Relaxed crystal structures

LiAuCl2 (P42/mcm), relaxed in r2SCAN+rVV10:
{"group": "P4_2/mcm", "cell": {"a": 5.572, "c": 6.444}, "sites": [["Au", "2a", 0, 0, 0], ["Li", "2d", 0.5, 0.5, 0.25], ["Cl", "4i", 0.2895, 0.2895, 0]]}

KAuCl2 (I4/mcm), relaxed in r2SCAN+rVV10:
{"group": "I4/mcm", "cell": {"a": 7.631, "c": 7.306}, "sites": [["K", "4a", 0, 0, 0.25], ["Au", "4d", 0, 0.5, 0], ["Cl", "8h", 0.2119, 0.7119, 0]]}

AgAuI2 (P-42m), relaxed in r2SCAN+rVV10:
{"group": "P-42m", "cell": {"a": 6.513, "c": 6.177}, "sites": [["Ag", "2e", 0.5, 0, 0], ["Au", "2g", 0, 0, 0.2536], ["I", "4n", 0.2811, 0.2811, 0.2707]]}

AgAuBr2 (P-42m), relaxed in r2SCAN+rVV10:
{"group": "P-42m", "cell": {"a": 5.933, "c": 6.128}, "sites": [["Ag", "2e", 0.5, 0, 0], ["Au", "2g", 0, 0, 0.2524], ["Br", "4n", 0.2905, 0.2905, 0.2775]]}

LiAuI2 (P-42m), relaxed in r2SCAN+rVV10:
{"group": "P-42m", "cell": {"a": 6.614, "c": 5.978}, "sites": [["Li", "2e", 0.5, 0, 0], ["Au", "2g", 0, 0, 0.2526], ["I", "4n", 0.2775, 0.2775, 0.2561]]}

CuAuI2 (P-42m), relaxed in r2SCAN+rVV10:
{"group": "P-42m", "cell": {"a": 6.271, "c": 6.109}, "sites": [["Cu", "2e", 0.5, 0, 0], ["Au", "2g", 0, 0, 0.2608], ["I", "4n", 0.2884, 0.2884, 0.2436]]}

LiAuI2 (P4222), relaxed in r2SCAN+rVV10:
{"group": "P4_222", "cell": {"a": 6.698, "c": 5.877}, "sites": [["Li", "2c", 0, 0.5, 0], ["Au", "2e", 0, 0, 0.25], ["I", "4n", 0.2751, 0.2751, 0.25]]}

NaAuI2 (P-42m), relaxed in r2SCAN+rVV10:
{"group": "P-42m", "cell": {"a": 7.205, "c": 5.795}, "sites": [["Na", "2e", 0.5, 0, 0], ["Au", "2g", 0, 0, 0.2489], ["I", "4n", 0.2573, 0.2573, 0.2835]]}

LiAuI2 (P-42m), relaxed in r2SCAN+D4:
{"group": "P-42m", "cell": {"a": 6.638, "c": 6.074}, "sites": [["Li", "2e", 0.5, 0, 0], ["Au", "2g", 0, 0, 0.2538], ["I", "4n", 0.2764, 0.2764, 0.253]]}
